Relaxed structures from a DFT study of these cases:
- bis(acetylacetonato)dicarbonylruthenium adsorbed on a full inhibitor layer of bis(dimethylamino)dimethylsilane (bound by SiMe2(NMe2)2 + H* → SiC4H12N* + C2H7N; 0.7 per nm²) on methylated amorphous SiO2 (a model of SiOCH), with 2.8 Si-CH3 and 1.4 OH per nm²
- the reaction O-H* + Ru(acac)2(CO)2 → O-Ru(acac)(CO)2* + Hacac (Ru(acac)2(CO)2 = bis(acetylacetonato)dicarbonylruthenium) at a full inhibitor layer of bis(dimethylamino)dimethylsilane (bound by SiMe2(NMe2)2 + H* → SiC4H12N* + C2H7N; 0.7 per nm²) on methylated amorphous SiO2 (a model of SiOCH), with 2.8 Si-CH3 and 1.4 OH per nm²
- the reaction [C4H12NSi]* + Ru(acac)2(CO)2 → [C4H12NSi]Ru(acac)2(CO)* + CO (Ru(acac)2(CO)2 = bis(acetylacetonato)dicarbonylruthenium) at a full inhibitor layer of bis(dimethylamino)dimethylsilane (bound by SiMe2(NMe2)2 + H* → SiC4H12N* + C2H7N; 0.7 per nm²) on methylated amorphous SiO2 (a model of SiOCH), with 2.8 Si-CH3 and 1.4 OH per nm²

They can include metastable forms and reference structures, such as a clean host or a free molecule. Learned potentials proposed many of the starting structures, and made any amorphous part.

A slab (C20H45NO62RuSi30), relaxed in r2SCAN+rVV10 with the first 34 atoms held:
159
Lattice="12.0481 0 0 -0.1842 12.0409 0 0 0 30" pbc="T T F"
H 6.495 8.504 6
H 1.397 2.37 6.221
H 5.891 4.253 6.189
H 11.44 11.547 6.236
O 0.269 11.591 6.618
O 0.771 2.226 6.933
O 8.161 3.645 7.092
H 10.633 4.226 7.212
Si 6.606 3.958 7.436
Si 6.571 8.685 7.449
Si 0.771 0.764 7.654
O 7.192 10.182 7.744
H 2.94 4.14 7.884
Si 9.444 3.98 8.027
O 5.941 2.668 8.148
O 7.549 7.546 8.092
O 5.076 8.57 8.086
O 2.237 0.405 8.21
O 6.488 5.182 8.481
O 9.145 0.083 8.704
O 11.695 0.874 8.784
O 9.067 5.368 8.81
O 3.884 10.753 8.875
O 9.703 2.679 8.951
Si 7.654 6.183 8.968
Si 7.948 10.878 9.001
Si 3.326 0.06 9.346
Si 10.2 1.178 9.301
Si 4.285 9.267 9.312
O 8.806 9.659 9.647
O 2.968 8.441 9.835
O 6.863 11.426 10.101
O 5.329 9.28 10.562
O 2.308 11.819 10.685
Si 3.018 4.299 9.329
O 3.025 5.895 9.459
O 4.474 1.163 9.662
Si 5.367 2.514 9.669
O 4.382 3.742 9.991
O 1.8 3.608 10.149
O 7.305 6.469 10.514
Si 2.854 7.021 10.574
O 6.539 2.631 10.805
O 10.326 1.089 10.904
Si 9.203 9.487 11.214
O 1.409 6.777 11.275
O 11.731 3.259 11.547
O 10.676 10.046 11.488
O 4.136 7.031 11.582
Si 1.303 3.314 11.664
O 9.02 7.972 11.72
Si 7.09 11.467 11.715
Si 10.468 2.333 11.931
O 9.041 3.155 11.874
Si 7.673 7.096 11.95
Si 4.967 8.403 11.918
Si 7.576 2.415 12.036
Si 2.014 0.293 12.136
O 7.928 0.849 12.059
O 8.177 10.355 12.098
O 1.977 1.929 12.205
O 0.324 11.836 12.347
O 6.407 7.967 12.517
O 1.697 4.569 12.647
Si 1.163 6.115 12.741
O 5.864 11.255 12.744
Si 11.43 10.619 12.797
O 3.969 9.242 12.869
O 7.996 5.961 13.027
O 0.257 9.354 13.292
O 2.758 11.62 13.256
O 10.762 1.821 13.421
O 11.706 6.112 13.35
O 7.061 2.764 13.533
H 9.211 3.888 13.742
O 1.929 7.178 13.721
O 10.41 11.252 13.906
Si 3.357 10.281 13.961
Si 1.134 8.481 14.336
Si 5.972 11.236 14.411
Si 10.31 0.714 14.514
O 9.168 4.284 14.623
Si 8.499 5.777 14.566
H 7.087 9.116 14.663
H 8.291 10.396 14.739
O 8.754 1.009 14.815
O 6.205 0.727 14.912
Si 7.359 1.863 14.902
Si 11.302 6.475 14.922
O 9.717 6.816 14.922
O 2.259 9.5 14.877
O 4.543 10.689 14.949
H 2.864 1.995 14.952
C 7.285 10.12 15.043
H 1.154 2.433 15.074
H 6.232 5.508 15.414
O 0.073 7.84 15.381
H 4.027 7.162 15.492
C 2.027 2.117 15.648
C 7.115 6.066 15.732
O 11.148 0.931 15.85
H 11.351 4.181 15.815
H 6.862 7.128 15.755
H 0.852 5.016 16.044
C 11.814 5.133 16.072
H 7.235 10.075 16.134
H 3.69 5.544 16.168
N 1.763 0.863 16.334
H 2.291 2.932 16.345
H 3.806 0.411 16.433
C 3.657 6.616 16.359
C 7.215 2.777 16.485
H 6.312 3.39 16.511
H 2.612 6.909 16.501
H 8.077 3.405 16.69
H 7.352 5.779 16.757
H 0.036 10.183 16.831
H 9.619 8.494 16.948
Si 0.203 0.619 17.026
C 2.928 0.412 17.081
H 11.54 5.39 17.099
H 7.124 2.026 17.272
H 2.602 11.431 17.44
C 4.425 7.007 17.587
O 4.711 8.246 17.642
C -0.166 10.912 17.619
H 9.451 6.979 17.804
H 3.158 1.058 17.946
C 9.645 8.045 17.943
H 11.943 2.85 18.049
H 10.854 10.763 17.96
O 5.771 11.836 17.953
H 4.416 5.015 18.3
O 7.381 8.486 18.305
C 11.869 1.818 18.4
H 10.633 8.185 18.376
C 5.704 10.789 18.419
C 4.722 6.024 18.54
H 0.492 10.69 18.462
H 10.857 1.67 18.785
C 8.552 8.624 18.788
H 0.517 1.698 19.234
Ru 5.654 9.126 19.237
C 5.394 6.208 19.752
C 8.874 9.242 20.002
C 4.03 9.579 20.017
H 5.299 4.092 20.198
O 5.808 7.317 20.219
H 9.923 9.279 20.259
O 3.017 9.869 20.473
C 5.683 5.017 20.62
H 6.763 4.932 20.756
O 6.714 9.84 20.845
C 7.981 9.775 20.939
H 5.25 5.178 21.609
C 8.522 10.338 22.223
H 9.608 10.334 22.251
H 8.153 11.356 22.354
H 8.138 9.749 23.059

A slab (C20H45NO62RuSi30), relaxed in r2SCAN+rVV10 with the first 34 atoms held:
159
Lattice="12.0481 0 0 -0.1842 12.0409 0 0 0 30" pbc="T T F"
H 6.495 8.504 6
H 1.397 2.37 6.221
H 5.891 4.253 6.189
H 11.44 11.547 6.236
O 0.269 11.591 6.618
O 0.771 2.226 6.933
O 8.161 3.645 7.092
H 10.633 4.226 7.212
Si 6.606 3.958 7.436
Si 6.571 8.685 7.449
Si 0.771 0.764 7.654
O 7.192 10.182 7.744
H 2.94 4.14 7.884
Si 9.444 3.98 8.027
O 5.941 2.668 8.148
O 7.549 7.546 8.092
O 5.076 8.57 8.086
O 2.237 0.405 8.21
O 6.488 5.182 8.481
O 9.145 0.083 8.704
O 11.695 0.874 8.784
O 9.067 5.368 8.81
O 3.884 10.753 8.875
O 9.703 2.679 8.951
Si 7.654 6.183 8.968
Si 7.948 10.878 9.001
Si 3.326 0.06 9.346
Si 10.2 1.178 9.301
Si 4.285 9.267 9.312
O 8.806 9.659 9.647
O 2.968 8.441 9.835
O 6.863 11.426 10.101
O 5.329 9.28 10.562
O 2.308 11.819 10.685
Si 3.016 4.303 9.331
O 3.017 5.897 9.472
O 4.474 1.163 9.663
Si 5.368 2.515 9.671
O 4.382 3.744 9.991
O 1.798 3.613 10.151
O 7.297 6.477 10.508
Si 2.848 7.025 10.586
O 6.538 2.632 10.811
O 10.331 1.087 10.903
Si 9.207 9.486 11.211
O 1.408 6.784 11.3
O 10.682 10.046 11.471
O 11.733 3.261 11.554
O 4.133 7.037 11.59
Si 1.305 3.32 11.667
O 9.025 7.971 11.715
Si 7.097 11.466 11.716
Si 10.475 2.327 11.934
O 9.048 3.151 11.878
Si 7.677 7.096 11.942
Si 4.972 8.405 11.921
Si 7.582 2.412 12.037
Si 2.018 0.301 12.134
O 7.937 0.848 12.052
O 8.181 10.352 12.099
O 1.984 1.935 12.201
O 0.327 11.844 12.342
O 6.413 7.966 12.518
O 1.699 4.572 12.655
Si 1.164 6.118 12.768
Si 11.443 10.613 12.777
O 5.878 11.264 12.757
O 3.983 9.251 12.876
O 8.007 5.943 12.996
O 0.289 9.353 13.248
O 2.768 11.634 13.251
O 10.773 1.807 13.421
O 11.716 6.106 13.397
O 7.073 2.747 13.542
H 9.26 3.895 13.712
O 1.937 7.182 13.743
O 10.422 11.231 13.892
Si 3.362 10.294 13.958
Si 1.136 8.494 14.328
Si 5.982 11.23 14.423
Si 10.33 0.69 14.508
Si 8.512 5.767 14.536
O 9.216 4.29 14.593
H 7.061 9.094 14.717
O 8.774 0.986 14.812
H 2.716 2.356 14.796
H 8.286 10.356 14.785
Si 7.389 1.852 14.907
O 9.687 6.847 14.899
O 2.257 9.521 14.871
O 6.231 0.715 14.951
H 0.983 2.632 15.01
Si 11.275 6.521 14.952
O 4.541 10.706 14.957
C 7.271 10.102 15.08
H 6.232 5.418 15.3
O 0.053 7.893 15.368
C 1.909 2.39 15.535
H 4.138 7.231 15.528
C 7.088 5.989 15.663
H 6.803 7.043 15.698
O 11.171 0.886 15.845
H 11.337 4.257 15.915
H 3.207 5.793 16.015
H 3.872 0.817 16.194
N 1.797 1.111 16.214
H 2.132 3.217 16.232
C 11.73 5.236 16.185
H 7.205 10.086 16.172
H 0.767 5.172 16.286
C 3.627 6.738 16.355
C 7.276 2.771 16.491
H 6.354 3.352 16.562
H 8.125 3.426 16.661
H 7.299 5.674 16.684
H 2.812 7.4 16.662
H 0.643 10.319 16.808
C 3.033 0.77 16.894
Si 0.302 0.693 16.972
H 11.323 5.52 17.159
H 7.253 2.019 17.283
H 2.811 11.795 17.293
C 4.563 6.569 17.512
H 5.633 11.877 17.457
C 0.192 10.974 17.555
H 3.261 1.463 17.726
H 3.91 4.582 17.844
O 5.279 7.588 17.771
H 11.234 10.603 17.765
H 11.812 2.872 18.014
O 9.112 7.298 18.075
C 4.578 5.353 18.205
C 11.899 1.841 18.367
H 0.775 10.88 18.475
C 5.755 11.908 18.543
C 8.093 7.47 18.577
H 6.963 0.179 18.752
H 10.943 1.564 18.818
H 5.237 0.593 18.944
O 6.514 9.742 18.916
C 5.534 10.533 19.103
H 0.606 1.821 19.157
C 5.382 5.023 19.301
H 4.515 3.047 19.398
Ru 6.475 7.761 19.441
H 6.257 3.134 19.74
C 4.323 10.248 19.745
H 3.611 11.059 19.806
C 5.296 3.636 19.873
O 6.225 5.772 19.892
C 3.94 9.031 20.319
O 4.64 7.97 20.364
H 2.002 8.17 20.393
H 5.111 3.699 20.946
C 2.582 8.909 20.949
C 7.411 8.052 21.02
H 2.042 9.853 20.961
O 7.975 8.235 22.002
H 2.687 8.533 21.967

A slab (C20H45NO62RuSi30), relaxed in r2SCAN+rVV10 with the first 34 atoms held:
159
Lattice="12.0481 0 0 -0.1842 12.0409 0 0 0 30" pbc="T T F"
H 6.495 8.504 6
H 1.397 2.37 6.221
H 5.891 4.253 6.189
H 11.44 11.547 6.236
O 0.269 11.591 6.618
O 0.771 2.226 6.933
O 8.161 3.645 7.092
H 10.633 4.226 7.212
Si 6.606 3.958 7.436
Si 6.571 8.685 7.449
Si 0.771 0.764 7.654
O 7.192 10.182 7.744
H 2.94 4.14 7.884
Si 9.444 3.98 8.027
O 5.941 2.668 8.148
O 7.549 7.546 8.092
O 5.076 8.57 8.086
O 2.237 0.405 8.21
O 6.488 5.182 8.481
O 9.145 0.083 8.704
O 11.695 0.874 8.784
O 9.067 5.368 8.81
O 3.884 10.753 8.875
O 9.703 2.679 8.951
Si 7.654 6.183 8.968
Si 7.948 10.878 9.001
Si 3.326 0.06 9.346
Si 10.2 1.178 9.301
Si 4.285 9.267 9.312
O 8.806 9.659 9.647
O 2.968 8.441 9.835
O 6.863 11.426 10.101
O 5.329 9.28 10.562
O 2.308 11.819 10.685
Si 3.02 4.298 9.329
O 3.024 5.893 9.461
O 4.473 1.163 9.661
Si 5.368 2.513 9.669
O 4.387 3.745 9.991
O 1.807 3.598 10.148
O 7.307 6.463 10.516
Si 2.852 7.021 10.573
O 6.535 2.624 10.809
O 10.325 1.089 10.903
Si 9.2 9.485 11.215
O 1.403 6.779 11.267
O 11.729 3.265 11.53
O 10.672 10.042 11.494
O 4.132 7.032 11.583
Si 1.3 3.312 11.661
O 9.021 7.97 11.718
Si 7.089 11.468 11.717
Si 10.464 2.343 11.917
O 9.036 3.162 11.858
Si 4.971 8.4 11.918
Si 7.578 2.413 12.035
Si 7.678 7.091 11.951
Si 2.005 0.291 12.134
O 7.933 0.848 12.063
O 8.169 10.349 12.098
O 1.966 1.927 12.214
O 0.315 11.832 12.342
O 6.409 7.959 12.516
O 1.691 4.571 12.64
Si 1.156 6.116 12.733
O 5.862 11.267 12.748
Si 11.422 10.619 12.803
O 3.985 9.243 12.877
O 8.011 5.962 13.032
O 11.699 6.114 13.343
O 0.242 9.357 13.315
O 2.741 11.609 13.254
O 10.755 1.839 13.408
O 7.074 2.765 13.536
O 1.922 7.177 13.711
H 9.212 3.881 13.752
O 10.399 11.264 13.902
Si 3.355 10.278 13.96
Si 1.13 8.476 14.342
Si 5.965 11.248 14.416
Si 10.324 0.732 14.505
O 9.165 4.277 14.632
Si 8.504 5.772 14.574
H 7.077 9.121 14.649
O 8.773 1.025 14.841
H 8.277 10.402 14.763
O 6.22 0.735 14.921
Si 7.372 1.872 14.911
Si 11.313 6.455 14.925
O 9.727 6.798 14.946
O 2.268 9.483 14.875
C 7.267 10.118 15.049
O 4.527 10.72 14.953
H 6.224 5.523 15.391
O 0.082 7.82 15.391
H 1.658 1.947 15.547
H 4.031 7.188 15.492
H 3.185 1.059 15.64
C 7.108 6.069 15.724
H 6.865 7.134 15.749
O 11.223 0.965 15.801
H 11.396 4.139 15.762
H 0.887 4.99 16.003
C 11.847 5.091 16.041
H 3.686 5.56 16.139
H 7.202 10.058 16.138
C 2.308 1.374 16.213
C 3.647 6.629 16.344
C 7.217 2.788 16.492
H 6.326 3.416 16.508
H 2.6 6.918 16.473
N 1.601 0.214 16.734
H 8.087 3.401 16.711
H 7.327 5.775 16.751
H 11.35 9.994 16.853
H 2.662 2.047 17.013
H 3.146 11.093 17.01
Si 11.984 0.375 17.136
H 11.576 5.314 17.077
H 9.527 8.046 17.116
H 7.102 2.035 17.276
C 4.393 7.003 17.591
H 9.994 10.832 17.617
C 11.086 10.762 17.584
C 2.27 11.425 17.572
O 4.673 8.242 17.672
H 1.733 10.533 17.9
O 5.766 11.8 18.006
H 9.327 6.628 18.128
C 9.548 7.699 18.149
H 0.003 2.616 18.169
H 4.375 5 18.272
O 7.332 8.402 18.38
C 11.666 1.638 18.469
C 4.674 6.005 18.534
C 5.691 10.757 18.479
H 2.628 11.96 18.468
H 10.54 7.85 18.569
H 11.415 10.422 18.568
H 10.597 1.749 18.667
C 8.477 8.39 18.939
Ru 5.609 9.088 19.289
H 0.106 1.36 19.407
C 5.313 6.17 19.766
C 3.992 9.541 20.082
H 5.205 4.047 20.177
C 8.789 8.932 20.189
O 5.718 7.271 20.261
H 9.818 8.849 20.508
C 5.573 4.966 20.626
O 2.992 9.81 20.575
H 6.648 4.88 20.799
O 6.663 9.76 20.919
C 7.911 9.562 21.078
H 5.105 5.111 21.601
C 8.443 10.088 22.381
H 8.282 11.167 22.425
H 9.501 9.876 22.511
H 7.877 9.647 23.203

A slab (C20H45NO62RuSi30), relaxed in r2SCAN+rVV10 with the first 34 atoms held:
159
Lattice="12.0481 0 0 -0.1842 12.0409 0 0 0 30" pbc="T T F"
H 6.495 8.504 6
H 1.397 2.37 6.221
H 5.891 4.253 6.189
H 11.44 11.547 6.236
O 0.269 11.591 6.618
O 0.771 2.226 6.933
O 8.161 3.645 7.092
H 10.633 4.226 7.212
Si 6.606 3.958 7.436
Si 6.571 8.685 7.449
Si 0.771 0.764 7.654
O 7.192 10.182 7.744
H 2.94 4.14 7.884
Si 9.444 3.98 8.027
O 5.941 2.668 8.148
O 7.549 7.546 8.092
O 5.076 8.57 8.086
O 2.237 0.405 8.21
O 6.488 5.182 8.481
O 9.145 0.083 8.704
O 11.695 0.874 8.784
O 9.067 5.368 8.81
O 3.884 10.753 8.875
O 9.703 2.679 8.951
Si 7.654 6.183 8.968
Si 7.948 10.878 9.001
Si 3.326 0.06 9.346
Si 10.2 1.178 9.301
Si 4.285 9.267 9.312
O 8.806 9.659 9.647
O 2.968 8.441 9.835
O 6.863 11.426 10.101
O 5.329 9.28 10.562
O 2.308 11.819 10.685
Si 3.026 4.286 9.322
O 3.04 5.881 9.466
O 4.473 1.161 9.663
Si 5.367 2.512 9.662
O 4.386 3.739 9.995
O 1.813 3.546 10.106
O 7.319 6.361 10.553
Si 2.856 7.02 10.562
O 6.546 2.641 10.771
O 10.365 1.098 10.9
O 1.388 6.774 11.219
Si 9.181 9.467 11.208
O 11.75 3.283 11.529
O 10.668 9.96 11.526
Si 1.315 3.284 11.625
O 4.11 7.054 11.601
O 8.999 7.935 11.617
O 9.069 3.205 11.721
Si 7.105 11.506 11.728
Si 10.466 2.378 11.895
Si 4.984 8.401 11.928
O 7.979 0.886 11.986
Si 7.636 2.46 11.954
Si 7.69 7.045 11.97
Si 1.958 0.262 12.118
O 8.155 10.347 12.096
O 1.942 1.897 12.217
O 0.274 11.785 12.292
O 6.421 7.942 12.497
O 1.772 4.552 12.565
Si 1.182 6.076 12.668
Si 11.415 10.571 12.816
O 5.917 11.386 12.837
O 4.067 9.274 12.934
O 8.102 6.117 13.228
O 11.733 5.996 13.29
O 2.634 11.544 13.252
O 10.721 1.866 13.397
O 7.159 2.831 13.45
O 0.23 9.329 13.406
O 1.943 7.133 13.655
H 10.123 8.38 13.868
O 10.407 11.254 13.893
H 8.54 9.134 14.001
Si 3.323 10.267 13.977
H 3.35 3.945 14.203
Si 1.125 8.369 14.363
Si 10.296 0.72 14.456
C 9.224 8.445 14.479
Si 5.859 11.467 14.504
O 8.713 0.917 14.71
Si 8.6 6.73 14.684
Si 7.451 1.964 14.816
Si 11.506 6.096 14.933
O 2.281 9.389 14.891
O 6.156 0.981 14.979
O 5.45 5.371 14.991
O 4.393 10.929 14.966
H 4.483 3.102 15.24
C 3.717 3.881 15.23
O 9.928 5.93 15.22
H 6.789 9.355 15.322
H 6.189 6.032 15.357
O 0.108 7.577 15.371
H 9.519 8.86 15.442
H 8.044 10.623 15.378
C 6.987 10.416 15.485
H 11.875 3.775 15.574
H 1.342 4.682 15.568
C 4.351 5.174 15.63
O 7.41 6.546 15.749
O 11.156 0.966 15.784
C 0.289 4.733 15.828
H 2.901 3.588 15.884
H 8.693 3.64 16.01
C 7.773 3.083 16.215
H 2.755 1.358 16.413
H 6.983 3.812 16.368
H 0.493 10.331 16.444
C 3.729 6.016 16.549
H 6.695 10.636 16.517
H 10.801 10.134 16.595
H 2.09 11.717 16.636
H 2.722 5.722 16.816
H 0.2 4.879 16.907
C 2.372 0.635 17.145
H 7.923 2.518 17.138
C 4.156 7.233 17.122
C 11.679 10.579 17.065
Si 11.658 0.374 17.25
O 5.334 7.699 17.151
H 3.22 9.11 17.432
H 2.1 7.742 17.634
N 1.109 1.052 17.727
Ru 7.217 6.924 17.76
C 3.119 8.088 17.801
C 8.11 8.546 17.8
H 3.138 0.518 17.924
H 1.61 3.107 17.864
O 6.208 5.123 17.878
O 8.685 9.519 18
H 11.821 10.095 18.034
H 5.591 2.679 18.096
H 4.027 3.476 18.131
H 9.411 0.318 18.201
C 8.776 6.124 18.293
H 10.12 1.912 18.443
C 10.333 0.841 18.467
C 1.234 2.278 18.482
O 9.733 5.581 18.628
C 4.952 3.326 18.696
H 0.273 2.584 18.896
C 5.602 4.663 18.894
H 3.329 8.108 18.874
H 1.937 2.15 19.317
H 10.591 0.563 19.49
H 4.704 2.843 19.639
O 6.614 7.361 19.677
C 5.455 5.319 20.122
C 5.923 6.599 20.428
H 4.9 4.801 20.892
H 5.02 8.112 21.617
C 5.603 7.201 21.767
H 6.529 7.494 22.263
H 5.046 6.518 22.404

A slab (C15H37NO60RuSi30), relaxed in r2SCAN+rVV10 with the first 34 atoms held:
144
Lattice="12.0481 0 0 -0.1842 12.0409 0 0 0 30" pbc="T T F"
H 6.495 8.504 6
H 1.397 2.37 6.221
H 5.891 4.253 6.189
H 11.44 11.547 6.236
O 0.269 11.591 6.618
O 0.771 2.226 6.933
O 8.161 3.645 7.092
H 10.633 4.226 7.212
Si 6.606 3.958 7.436
Si 6.571 8.685 7.449
Si 0.771 0.764 7.654
O 7.192 10.182 7.744
H 2.94 4.14 7.884
Si 9.444 3.98 8.027
O 5.941 2.668 8.148
O 7.549 7.546 8.092
O 5.076 8.57 8.086
O 2.237 0.405 8.21
O 6.488 5.182 8.481
O 9.145 0.083 8.704
O 11.695 0.874 8.784
O 9.067 5.368 8.81
O 3.884 10.753 8.875
O 9.703 2.679 8.951
Si 7.654 6.183 8.968
Si 7.948 10.878 9.001
Si 3.326 0.06 9.346
Si 10.2 1.178 9.301
Si 4.285 9.267 9.312
O 8.806 9.659 9.647
O 2.968 8.441 9.835
O 6.863 11.426 10.101
O 5.329 9.28 10.562
O 2.308 11.819 10.685
Si 3.031 4.284 9.321
O 3.054 5.881 9.44
O 4.471 1.16 9.661
Si 5.364 2.509 9.658
O 4.391 3.74 9.995
O 1.822 3.549 10.117
O 7.321 6.371 10.544
Si 2.87 7.01 10.546
O 6.548 2.62 10.762
O 10.35 1.098 10.904
O 1.402 6.755 11.195
Si 9.183 9.481 11.213
O 11.761 3.269 11.531
Si 1.33 3.279 11.638
O 4.132 7.032 11.575
O 9.019 7.945 11.61
O 10.649 10.016 11.569
O 9.054 3.201 11.705
Si 7.089 11.496 11.729
Si 10.458 2.389 11.887
Si 4.997 8.381 11.922
Si 7.625 2.462 11.954
Si 7.715 7.044 11.957
Si 1.967 0.252 12.128
O 7.942 0.881 12.053
O 8.143 10.344 12.1
O 1.957 1.887 12.222
O 0.276 11.804 12.36
O 6.439 7.929 12.489
O 1.783 4.549 12.576
Si 1.188 6.072 12.648
O 5.886 11.33 12.81
O 4.054 9.224 12.93
Si 11.365 10.627 12.879
O 8.158 6.071 13.16
O 2.661 11.512 13.239
O 11.733 5.987 13.251
O 10.675 1.911 13.404
O 7.125 2.886 13.435
O 0.143 9.372 13.499
O 1.912 7.164 13.628
H 10.121 8.345 13.925
O 10.339 11.341 13.935
H 8.511 9.034 14.028
Si 3.32 10.221 13.975
Si 1.08 8.371 14.373
Si 10.242 0.815 14.504
C 9.206 8.362 14.514
Si 5.849 11.428 14.474
Si 8.614 6.625 14.655
O 8.679 1.105 14.841
Si 7.317 2.013 14.806
O 6.087 0.96 14.887
Si 11.534 6.032 14.9
O 2.254 9.377 14.891
O 4.414 10.845 14.965
O 9.959 5.821 15.184
H 8.104 10.665 15.238
H -0.015 3.702 15.384
O 0.095 7.525 15.371
H 6.868 9.394 15.367
H 1.46 4.666 15.512
H 9.455 8.766 15.497
C 7.061 10.464 15.453
H 1.892 0.279 15.559
H 2.519 1.928 15.553
O 7.394 6.364 15.643
C 0.389 4.659 15.724
O 11.114 1.077 15.814
H 8.149 3.832 16.134
C 2.305 1.062 16.196
C 7.274 3.183 16.235
H 6.349 3.766 16.151
H 2.833 6.449 16.17
H 6.864 10.746 16.493
H 3.26 0.694 16.59
H 0.386 10.505 16.579
H 0.254 4.71 16.806
O 5.175 6.099 16.98
H 10.754 10.451 17.11
Si 11.853 0.716 17.243
H 7.308 2.659 17.19
C 2.92 6.637 17.24
N 1.374 1.393 17.257
C 11.729 10.897 17.317
H 3.01 7.722 17.359
Ru 7.133 5.788 17.517
H 2.152 3.321 17.621
C 4.172 6.001 17.757
H 2.026 6.301 17.76
C 8.906 5.467 17.974
C 1.879 2.401 18.157
O 9.982 5.273 18.322
H 0.014 10.55 18.297
C 7.253 7.354 18.379
H 9.812 1.088 18.539
H 10.795 2.548 18.526
C 10.837 1.46 18.609
H 2.785 2.052 18.675
H 1.138 2.659 18.912
O 7.325 8.374 18.907
C 4.174 5.352 18.999
O 6.471 4.705 19.139
H 3.231 5.285 19.522
H 11.213 1.207 19.602
C 5.264 4.684 19.56
H 5.32 2.795 20.526
C 5.061 3.826 20.774
H 4.034 3.858 21.131
H 5.739 4.145 21.567

A slab (C8H31NO56Si30), relaxed in r2SCAN+rVV10 with the first 34 atoms held:
126
Lattice="12.0481 0 0 -0.1842 12.0409 0 0 0 27.5" pbc="T T F"
H 6.495 8.504 6
H 1.397 2.37 6.221
H 5.891 4.253 6.189
H 11.44 11.547 6.235
O 0.269 11.591 6.618
O 0.771 2.226 6.933
O 8.161 3.645 7.092
H 10.633 4.226 7.212
Si 6.606 3.958 7.436
Si 6.571 8.685 7.449
Si 0.771 0.764 7.654
O 7.192 10.182 7.743
H 2.94 4.14 7.884
Si 9.444 3.98 8.027
O 5.941 2.668 8.148
O 7.549 7.546 8.092
O 5.076 8.57 8.086
O 2.237 0.405 8.21
O 6.488 5.182 8.481
O 9.145 0.083 8.704
O 11.695 0.874 8.784
O 9.067 5.368 8.81
O 3.884 10.753 8.875
O 9.703 2.679 8.951
Si 7.654 6.183 8.968
Si 7.948 10.878 9
Si 3.326 0.06 9.347
Si 10.2 1.178 9.301
Si 4.285 9.267 9.312
O 8.806 9.659 9.647
O 2.968 8.441 9.835
O 6.863 11.426 10.101
O 5.329 9.28 10.562
O 2.308 11.819 10.685
Si 3.013 4.3 9.33
O 3.009 5.895 9.467
O 4.473 1.164 9.663
Si 5.365 2.516 9.669
O 4.381 3.746 9.99
O 1.798 3.604 10.15
O 7.306 6.468 10.515
Si 2.849 7.024 10.581
O 6.536 2.634 10.807
O 10.325 1.088 10.904
Si 9.207 9.486 11.213
O 1.41 6.789 11.298
O 11.729 3.258 11.547
O 10.682 10.038 11.487
O 4.137 7.03 11.581
Si 1.301 3.314 11.666
O 9.02 7.973 11.721
Si 7.095 11.468 11.713
Si 10.467 2.331 11.93
O 9.04 3.156 11.876
Si 7.673 7.098 11.95
Si 4.967 8.402 11.918
Si 7.576 2.415 12.034
Si 2.014 0.293 12.136
O 7.931 0.851 12.054
O 8.181 10.357 12.098
O 1.975 1.929 12.207
O 0.325 11.833 12.347
O 6.408 7.97 12.518
O 1.69 4.568 12.651
O 5.867 11.263 12.742
Si 1.162 6.116 12.761
Si 11.44 10.608 12.795
O 3.967 9.246 12.863
O 7.997 5.967 13.031
O 0.278 9.349 13.285
O 2.76 11.622 13.256
O 10.762 1.815 13.418
O 11.703 6.117 13.37
O 7.061 2.756 13.535
H 9.213 3.893 13.737
O 1.935 7.167 13.747
O 10.418 11.24 13.903
Si 3.355 10.279 13.957
Si 1.139 8.476 14.346
Si 5.971 11.239 14.406
Si 10.315 0.702 14.506
O 9.168 4.283 14.62
Si 8.499 5.775 14.57
H 7.069 9.115 14.726
H 8.289 10.382 14.707
O 8.755 0.99 14.804
O 6.206 0.723 14.93
Si 7.368 1.854 14.899
H 2.856 2.016 14.939
Si 11.294 6.487 14.942
O 9.704 6.818 14.947
O 2.265 9.498 14.884
O 4.546 10.686 14.946
C 7.288 10.134 15.049
H 1.145 2.442 15.067
H 6.237 5.445 15.445
O 0.061 7.857 15.384
C 2.021 2.13 15.639
C 7.101 6.048 15.729
H 6.803 7.098 15.692
O 11.145 0.924 15.846
H 11.371 4.189 15.811
H 0.839 5.063 16.117
C 11.798 5.15 16.098
H 7.269 10.159 16.142
N 1.765 0.869 16.316
H 2.282 2.942 16.338
H 3.813 0.441 16.439
C 7.243 2.755 16.491
H 6.321 3.334 16.551
H 8.091 3.406 16.679
H 7.368 5.815 16.76
H 0.198 10.18 16.806
Si 0.209 0.603 17.012
C 2.926 0.424 17.075
H 11.469 5.388 17.112
H 7.204 1.995 17.276
H 2.605 11.439 17.42
C -0.13 10.883 17.573
H 10.871 10.663 17.8
H 3.134 1.063 17.95
H 11.918 2.818 18.055
C 11.874 1.783 18.402
H 0.448 10.686 18.478
H 10.875 1.611 18.81
H 0.542 1.674 19.221
